Relaxed structures: amorphous Y60Hf40 oxynitride with 33% N

A learned potential made each cell by melting and quenching, and DFT then relaxed it at 0 K.

A cell of the glass, with its volume free (Hf17N20O40Y24), relaxed in r2SCAN+rVV10:
101
Lattice="11.295 0 0 0 11.295 0 0 0 11.295" pbc="T T T"
Hf 5.232 5.927 0.168
Hf 8.754 4.908 0.352
O 9.094 8.906 0.445
O 0.682 0.37 0.742
Y 0.683 6.134 0.748
N 1.171 8.341 0.712
Y 6.889 8.848 0.681
N 4.698 7.82 0.817
N 4.35 4.202 1.075
Y 8.283 0.977 1.178
N 6.999 5.713 1.19
Hf 3.046 8.968 1.215
O 1.405 3.191 1.356
O 9.338 3.077 1.47
Y 10.918 9.865 1.533
O 6.466 2.22 1.552
O 10.034 5.783 1.754
O 6.725 10.743 1.844
O 3.474 10.591 2.378
Y 1.804 0.939 2.583
O 3.516 2.164 2.833
O 7.08 8.232 2.774
Y 5.214 0.856 2.894
Y 6.523 4.148 2.882
O 1.431 5.303 2.869
N 9.298 11.063 2.856
Hf 3.166 4.145 2.968
O 2.867 7.889 3.001
Y 10.823 3.855 3.16
Y 8.853 6.939 3.242
Y 5.033 7.402 3.261
O 0.883 10.323 3.464
Hf 7.709 10.026 3.622
N 4.75 5.301 3.717
O 0.436 2.018 3.813
O 8.178 5.127 4.089
Hf 2.541 9.363 4.31
O 5.762 2.752 4.404
O 10.853 7.146 4.375
N 6.419 11.192 4.666
Y 10.403 0.65 4.757
O 2.637 3.923 4.924
O 9.068 2.43 5.001
N 8.53 8.592 4.991
N 4.601 8.747 5.018
Y 1.441 6.043 5.062
O 3.092 11.165 5.238
O 11.143 4.445 5.267
Y 7.097 1.799 5.816
Y 4.834 4.422 5.803
Hf 10.272 8.202 5.938
Hf 4.915 10.653 5.946
Y 9.045 4.468 6.011
N 1.918 8.432 6.039
O 10.67 10.166 6.242
Y 1.303 3.122 6.533
O 3.288 5.917 6.471
O 0.223 1.23 6.773
Hf 3.924 7.766 6.751
Y 7.267 8.154 6.783
O 5.822 6.468 6.925
O 6.916 3.798 6.995
Y 1.502 10.706 6.955
N 5.545 0.843 7.217
N 9.445 6.768 7.311
O 3.481 3.443 7.51
O 8.231 1.002 7.621
N 5.33 9.385 7.705
N 1.06 5.023 7.838
O 2.931 0.616 8.153
O 9.465 3.785 8.158
Y 10.026 11.139 8.248
N 8.291 9.591 8.27
Hf 4.38 1.918 8.478
Hf 2.974 5.328 8.534
Hf 6.72 10.922 8.572
Y 6.788 5.347 8.673
Hf 10.601 5.405 8.764
N 3.399 7.39 8.785
N 0.641 10.221 9.005
Hf 8.284 2.385 9.086
O 6.374 1.6 9.565
Hf 4.796 8.663 9.629
N 4.9 4.545 9.69
Y 9.195 8.08 9.679
Y 1.494 8.335 9.679
O 1.378 2.455 9.93
O 8.621 6.004 9.943
O 11.103 7.038 9.91
O 6.249 7.252 9.953
Y 2.086 0.316 10.161
N 9.316 1.168 10.285
O 6.125 10.125 10.322
O 7.518 3.701 10.449
O 2.229 5.372 10.527
O 3.228 9.689 10.544
N 3.932 1.845 10.604
O 10.652 4.507 10.699
Hf 5.608 2.919 11.09
Hf 2.694 3.483 11.13
Y 10.99 2.369 11.238

A cell of the glass, with its volume free (Hf16N20O41Y26), relaxed in r2SCAN+rVV10:
103
Lattice="11.4132 0 0 0 11.4132 0 0 0 11.4132" pbc="T T T"
N 7.608 10.051 0.05
N 4.671 3.499 0.141
Y 1.041 7.281 0.075
Y 8.621 5.997 0.184
O 4.817 0.45 0.503
O 2.531 5.567 0.519
Y 4.841 5.69 0.566
Hf 10.501 3.346 0.654
O 8.515 3.884 0.931
O 9.691 7.941 0.886
N 10.928 5.435 1.128
Y 3.529 10.177 1.065
Y 8.558 0.288 1.258
O 1.107 3.065 1.305
N 6.733 6.862 1.494
Hf 6.532 8.883 1.453
N 1.47 11.199 1.814
N 10.064 1.878 1.996
Y 5.086 2.236 1.998
O 1.03 7.725 2.195
O 7.095 1.442 2.427
Y 1.71 5.079 2.497
N 4.892 9.258 2.699
Hf 10.645 6.828 2.787
O 7.733 10.067 2.82
Y 0.711 1.64 3.034
Y 8.394 3.042 3.053
N 5.906 4.167 3.081
Hf 6.924 5.867 3.226
O 3.551 6.225 3.222
O 4.467 0.774 3.44
Y 1.03 9.722 3.378
O 8.907 5.669 3.54
N 2.73 3.412 3.882
O 10.538 8.603 3.892
Y 5.992 10.901 4.025
Hf 4.289 7.998 4.102
N 0.281 5.802 4.288
Hf 4.323 4.689 4.487
Y 9.085 10.044 4.542
O 1.787 0.212 4.62
O 11.001 2.928 4.597
N 5.746 6.483 4.75
O 2.495 8.711 4.689
O 10.589 0.014 5.067
Y 3.474 1.535 5.138
O 7.619 0.329 5.375
O 8.296 3.297 5.39
Y 9.819 5.089 5.598
N 5.43 9.143 5.579
Y 1.31 3.887 5.654
O 4.822 3.276 5.836
Y 1.302 7.241 5.804
Y 9.821 1.826 6.12
O 2.811 5.539 6.114
Hf 6.643 7.51 6.244
O 8.223 9.003 6.269
Y 0.923 11.165 6.537
Y 6.633 2.482 6.604
O 4.798 0.365 6.665
O 8.321 6.334 6.809
O 10.982 6.505 6.985
N 2.143 1.938 7.076
O 0.323 9.099 7.081
Hf 4.262 9.665 7.215
N 11.01 3.658 7.28
Y 7.283 10.749 7.322
O 3.034 8.044 7.511
Y 9.727 8.195 7.716
O 8.227 1.338 7.845
N 5.793 6.824 7.904
O 10.95 0.805 7.983
N 2.592 10.617 8.074
O 6.768 3.831 8.245
Y 3.554 6.047 8.31
Hf 3.469 0.988 8.39
Hf 0.71 2.466 8.505
Hf 7.543 5.64 8.657
N 5.683 9.832 8.673
O 8.965 10.272 8.745
Y 11.314 5.432 8.809
Hf 1.533 8.825 8.857
O 5.331 1.301 9.245
O 1.731 4.155 9.179
O 1.641 6.813 9.261
Hf 9.397 0.759 9.421
O 9.322 5.161 9.584
O 10.926 8.22 9.613
N 8.026 7.628 9.663
Hf 5.928 8.014 9.711
O 2.165 1.489 9.926
O 4.381 6.762 10.171
O 10.752 2.276 10.26
Y 6.463 3.03 10.302
O 6.697 5.289 10.502
Hf 5.984 11.025 10.524
O 7.769 1.182 10.666
Hf 9.21 9.055 10.679
N 1.854 9.405 10.796
O 10.148 10.994 11.001
Y 2.546 3.454 11.094
Y 0.876 11.396 11.174
N 5.187 9.203 11.309

A cell of the glass, with its volume free (Hf17N20O40Y24), relaxed in r2SCAN+rVV10:
101
Lattice="11.2553 0 0 0 11.2553 0 0 0 11.2553" pbc="T T T"
O 5.798 1.253 0.003
Hf 7.746 1.854 0.01
O 6.154 9.225 0.069
Y 4.32 10.465 0.13
N 9.973 2.17 0.234
O 1.722 3.43 0.328
N 10.225 5.177 0.571
O 1.657 6.94 0.739
N 10.432 8.361 0.715
N 7.468 3.791 0.948
O 4.417 6.673 0.928
O 3.484 0.995 1.265
O 2.488 9.698 1.319
Y 8.122 8.264 1.535
Hf 9.404 3.727 1.65
N 4.24 3.773 1.659
Hf 5.162 2.005 1.878
Y 5.687 5.36 2.272
Y 11.185 6.419 2.258
Y 3.029 7.736 2.283
Y 10.341 0.192 2.397
O 1.245 0.765 2.363
O 5.126 10.634 2.428
Y 2.314 2.919 2.502
N 7.064 1.691 2.709
O 6.858 7.11 3.003
N 8.398 10.025 2.957
Hf 3.087 11.09 2.971
O 10.048 2.151 3.265
N 1.218 4.529 3.401
O 9.498 7.477 3.387
N 9.517 4.692 3.515
Hf 6.802 11.085 3.55
N 3.949 1.598 3.747
O 4.191 6.454 3.722
O 1.433 7.295 3.761
O 3.235 9.364 4.029
O 6.839 4.572 4.132
Hf 7.91 2.801 4.318
Hf 8.25 6.068 4.308
O 10.952 10.349 4.376
Hf 11.056 3.606 4.531
Y 5.441 7.994 4.69
Hf 9.284 9.081 4.702
O 8.282 0.77 4.841
Y 2.487 5.587 4.892
O 7.635 7.927 5.334
Y 1.427 8.809 5.304
O 0.859 2.03 5.491
N 5.919 10.527 5.549
Hf 4.589 2.111 5.615
O 9.444 2.97 5.734
Y 10.376 0.795 5.889
N 6.601 2.43 6.119
O 3.64 3.877 6.053
N 10.596 8.022 6.123
O 0.619 4.563 6.207
O 8.952 5.705 6.247
O 5.295 6.746 6.421
O 8.921 10.205 6.467
Hf 7.402 0.532 6.669
O 1.773 6.807 6.673
Hf 10.875 6.091 7.05
N 3.702 1.044 7.118
N 2.891 9.373 7.096
Hf 4.767 10.293 7.205
Y 1.921 2.884 7.312
Y 7.353 7.228 7.392
Y 8.474 3.686 7.56
O 8.97 1.352 7.736
O 11.232 10.967 7.658
Y 4.768 5.06 7.773
Hf 10.324 9.124 7.763
O 6.951 5.199 8.225
O 6.209 0.141 8.329
Hf 2.433 7.803 8.371
O 5.741 8.736 8.368
Y 2.025 10.943 8.493
N 10.154 5.104 8.704
N 8.752 8.414 8.735
O 3.419 3.591 8.882
O 0.749 2.061 9.075
O 3.625 6.382 9.125
N 0.469 8.028 9.065
Y 4.832 1.861 9.178
Y 10.209 0.745 9.523
O 7.546 2.857 9.555
Y 7.293 9.823 9.601
N 3.369 0.56 9.926
O 3.009 8.959 10.005
Y 11.165 3.838 10.344
O 5.362 4.919 10.306
Y 9.789 6.951 10.255
Hf 7.28 4.853 10.404
Y 5.329 7.385 10.377
O 0.578 10.743 10.46
O 8.467 0.051 10.636
N 7.54 6.8 10.903
Y 3.295 4.936 11.092
Hf 1.004 8.782 11.142
Y 1.719 1.225 11.237

A cell of the glass, with its volume free (Hf16N19O41Y25), relaxed in r2SCAN+rVV10:
101
Lattice="11.2765 0 0 0 11.2765 0 0 0 11.2765" pbc="T T T"
N 6.085 6.702 0.023
O 9.105 3.498 0.051
O 1.471 0.934 0.525
N 0.271 6.482 0.472
N 0.095 9.74 0.534
N 5.105 9.441 0.592
Hf 5.146 4.989 0.671
N 6.342 3.342 0.828
O 3.281 6.089 0.862
N 9.881 0.71 0.986
Hf 1.487 4.918 1.019
Hf 6.858 8.346 1.258
O 9.194 8.648 1.348
Y 9.201 5.473 1.474
Y 8.165 2.126 1.562
O 3.329 3.101 1.6
O 11.224 3.809 1.612
Hf 0.013 8.101 1.772
Hf 0.252 0.062 1.974
O 6.023 0.864 2.472
O 7.62 6.904 2.626
O 5.075 5.052 2.741
Y 4.672 10.183 2.714
O 7.164 9.782 2.809
Y 5.033 2.797 2.956
O 8.807 3.853 2.97
O 10.263 6.824 3.018
Y 3.302 6.615 3.091
O 1.631 8.01 3.082
O 4.99 8.011 3.138
N 10.881 9.929 3.465
O 2.735 11.063 3.472
O 0.305 1.413 3.636
O 8.754 1.302 3.664
Y 11.143 3.565 3.721
Y 8.91 8.651 3.686
N 1.641 5.086 3.753
Hf 7.078 0.162 4.093
Y 6.195 6.358 4.138
O 3.736 3.005 4.729
Y 1.613 9.585 4.69
Hf 10.191 0.333 4.884
O 6.429 2.053 4.852
Y 0.084 6.564 4.865
O 5.482 10.579 4.871
Y 2.284 1.338 5.066
Y 8.318 3.192 5.056
O 4.02 6.17 5.288
O 8.549 10.333 5.289
Hf 2.669 4.591 5.534
N 9.922 4.817 5.536
O 9.491 7.634 5.637
O 1.092 3.047 5.831
O 7.009 4.888 5.754
O 6.736 7.435 6.053
O 0.79 8.184 6.094
N 0.515 11.114 6.179
N 9.506 1.603 6.434
Y 5.296 2.523 6.646
Y 5.714 9.344 6.629
Hf 8.487 6.213 6.656
O 3.491 9.354 6.659
O 3.607 1.271 6.756
Hf 11.066 4.129 7.098
N 1.415 5.443 7.095
O 4.08 4.211 7.206
Y 10.3 9.144 7.152
Y 5.302 6.07 7.352
Y 2.265 7.863 7.69
Hf 11.127 1.054 7.84
O 9.869 5.499 8.103
Y 8.003 0.822 8.244
O 7.214 5.739 8.321
O 8.88 7.885 8.288
N 6.049 10.883 8.25
Y 3.629 11.171 8.307
N 6.879 2.735 8.493
N 10.55 2.906 8.738
O 5.622 7.971 8.668
O 0.419 8.488 8.77
O 1.621 0.892 8.947
Y 2.688 4.519 8.864
O 3.501 6.453 8.891
N 10.122 10.996 9.116
Y 8.542 4.166 9.347
O 2.95 9.305 9.458
Hf 7.337 7.416 9.619
Y 10.621 6.841 9.698
Y 1.099 10.299 10.009
N 4.447 0.96 10.343
Hf 5.913 2.408 10.292
O 4.388 3.845 10.296
Hf 6.019 10.596 10.362
O 8.766 6.18 10.601
Y 4.11 7.787 10.616
O 7.373 0.811 10.664
N 1.628 3.705 10.672
N 7.601 9.22 10.689
Y 10.977 2.441 10.94
Hf 2.933 2.167 11.212
Hf 9.389 10.306 11.194

A cell of the glass, with its volume free (Hf16N20O38Y24), relaxed in r2SCAN+rVV10:
98
Lattice="11.2208 0 0 0 11.2208 0 0 0 11.2208" pbc="T T T"
Y 5.004 5.26 0.048
Y 3.022 0.163 0.094
Hf 1.751 4.203 0.055
O 9.053 10.8 0.076
O 4.627 7.397 0.243
N 0.75 10.767 0.41
Hf 8.911 4.43 0.499
Hf 7.077 10.498 0.458
Y 11.036 1.685 0.561
N 2.056 2.217 0.679
N 11.099 4.123 0.81
Hf 11.001 6.531 0.796
O 6.872 4.776 1.143
Hf 10.446 9.705 1.096
N 3.231 4.706 1.441
N 6.957 8.804 1.715
O 4.811 2.067 1.903
O 9.074 2.739 1.916
N 9.36 5.996 1.979
O 0.121 8.191 2.043
Y 4.658 8.513 2.096
O 3.715 10.554 2.086
N 7.087 0.363 2.404
Hf 3.04 2.902 2.414
Y 6.791 2.876 2.49
Y 7.311 6.584 2.554
O 9.539 10.124 2.84
O 0.671 6.024 3.005
Hf 5.106 0.514 3.248
Y 10.603 4.242 3.152
O 2.9 8.191 3.337
Y 9.254 0.996 3.537
Y 2.817 6.006 3.492
Hf 7.558 9.765 3.521
O 1.312 3.177 3.568
Hf 10.431 7.378 3.683
Y 2.079 10.214 3.746
N 5.257 6.712 3.764
O 7.35 4.529 3.932
O 3.138 1.125 4.082
O 3.983 4.104 4.081
O 8.368 7.892 4.09
O 5.537 9.839 4.109
O 0.199 0.31 4.205
N 5.913 2.012 4.487
N 10.032 2.723 4.833
Hf 5.694 5.084 4.872
O 9.956 5.815 4.912
Hf 0.671 2.043 5.172
N 8.3 10.957 5.231
N 11.002 8.439 5.34
Y 4.532 8.311 5.472
Y 3.98 2.464 5.674
O 2.79 6.668 5.845
N 2.732 9.592 5.813
Y 8.958 4.276 6.016
Y 10.326 10.452 6.086
Y 6.95 1.248 6.252
O 6.984 5.971 6.267
Y 8.747 7.476 6.264
O 1.979 3.09 6.532
Hf 1.4 8.157 6.527
O 4.763 4.42 6.689
O 0.311 0.874 6.87
O 4.881 1.063 7.173
O 7.575 3.157 7.299
Y 2.838 5.203 7.546
N 5.408 9.08 7.565
O 10.279 3.545 7.831
O 9.198 6.035 7.805
Y 3.392 10.482 7.816
N 9.043 9.104 7.888
O 0.96 6.558 7.963
Y 6.409 4.855 8.163
N 1.155 9.405 8.201
Hf 7.211 9.996 8.193
Y 1.18 2.093 8.458
N 7.504 0.758 8.552
Hf 10.83 5.253 8.74
O 3.695 6.746 8.847
Hf 8.886 2.249 8.857
O 3.037 1.045 9.194
O 1.481 4.181 9.202
Y 5.321 1.685 9.314
Y 10.668 10.344 9.377
Hf 5.167 8.112 9.535
O 4.971 3.847 9.562
O 6.515 6.442 9.629
N 10.593 1.421 9.654
Y 8.551 7.513 9.662
Y 1.96 7.947 9.734
O 3.58 9.445 9.891
N 6.946 9.166 9.987
O 8.019 3.326 10.22
N 9.785 5.749 10.401
O 10.468 8.33 10.74
O 5.438 0.307 10.972
O 1.495 6.285 11.029

A cell of the glass, with its volume free (Hf16N19O41Y25), relaxed in r2SCAN+rVV10:
101
Lattice="11.376 0 0 0 11.376 0 0 0 11.376" pbc="T T T"
O 1.915 0.566 0.003
Y 11.134 1.08 0.207
Y 5.34 10.449 0.33
Hf 10.071 9.453 0.37
O 4.032 2.549 0.498
Y 5.211 7.061 0.698
O 10.312 7.463 1.002
Y 1.775 7.68 0.953
N 9.254 1.96 1.055
O 6.879 0.603 1.3
O 7.37 6.76 1.526
O 5.81 4.293 1.564
N 0.562 2.929 1.701
O 9.265 4.975 1.822
O 0.893 5.752 1.763
O 8.528 9.523 1.756
N 10.963 10.855 1.836
O 4.273 0.231 1.937
N 5.42 8.922 1.896
Y 2.414 1.425 2.006
O 3.545 6.453 1.971
Y 5.572 2.048 2.187
O 2.102 9.25 2.403
Y 8.827 0.142 2.615
Hf 9.934 3.06 2.56
Hf 7.318 4.991 2.607
Y 10.447 6.663 2.999
Hf 1.345 4.338 3.051
O 3.121 3.219 3.243
Y 7.161 8.567 3.161
O 7.746 3.117 3.407
Y 3.96 9.857 3.373
Hf 0.727 10.248 3.426
Y 4.18 5.363 3.642
O 2.26 0.314 3.856
O 9.988 1.608 3.933
O 11.245 8.46 3.885
O 10.905 4.518 3.984
O 5.537 1.568 4.295
N 6.471 5.455 4.35
O 8.805 7.285 4.376
O 2.013 5.435 4.641
O 8.294 10.547 4.587
O 5.682 9.571 4.733
O 4.326 6.931 5.199
Y 3.409 1.827 5.297
Hf 6.684 3.098 5.276
O 2.738 9.262 5.41
O 0.099 10.686 5.382
Y 9.903 9.027 5.601
Hf 6.498 11.267 5.638
O 4.636 3.771 5.834
Y 9.611 0.929 6.007
Hf 8.166 6.109 5.983
Y 11.325 4.342 6.229
Y 2.329 7.011 6.167
N 7.482 1.597 6.349
Hf 5.409 5.675 6.424
O 4.534 0.415 6.496
N 1.766 2.728 6.633
N 7.182 4.454 6.775
Y 4.938 8.918 6.795
Hf 1.477 9.876 6.825
O 0.274 8.276 6.893
N 6.795 7.25 6.962
N 9.728 5.81 7.203
O 9.646 10.452 7.218
N 10.323 2.625 7.422
N 6.568 10.308 7.409
O 1.187 5.575 7.51
N 3.945 6.11 7.726
Y 2.926 4.13 7.977
Hf 0.697 1.869 8.071
N 2.755 8.747 8.154
O 1.318 11.321 8.268
Y 8.562 3.8 8.43
Y 5.785 0.881 8.482
Y 11.144 6.853 8.673
Y 8.393 10.061 8.862
O 4.4 2.795 9.018
Hf 7.149 7.124 9.041
Hf 3.489 7.158 9.451
N 7.23 2.425 9.711
N 1.489 2.936 9.652
O 5.519 7.927 9.784
O 4.1 0.078 9.878
N 8.821 7.992 9.973
Y 2.234 10.088 9.988
N 7.391 5.47 10.129
O 6.799 11.016 10.122
O 1.624 6.439 10.203
Hf 3.164 1.809 10.308
O 10.325 5.27 10.272
N 9.591 11.148 10.533
Y 5.681 3.967 10.575
O 4.241 5.586 10.557
O 0.544 9.09 10.932
Hf 7.996 1.08 11
Y 0.79 4.587 11.119
O 3.408 8.541 11.102
Hf 8.908 6.281 11.356
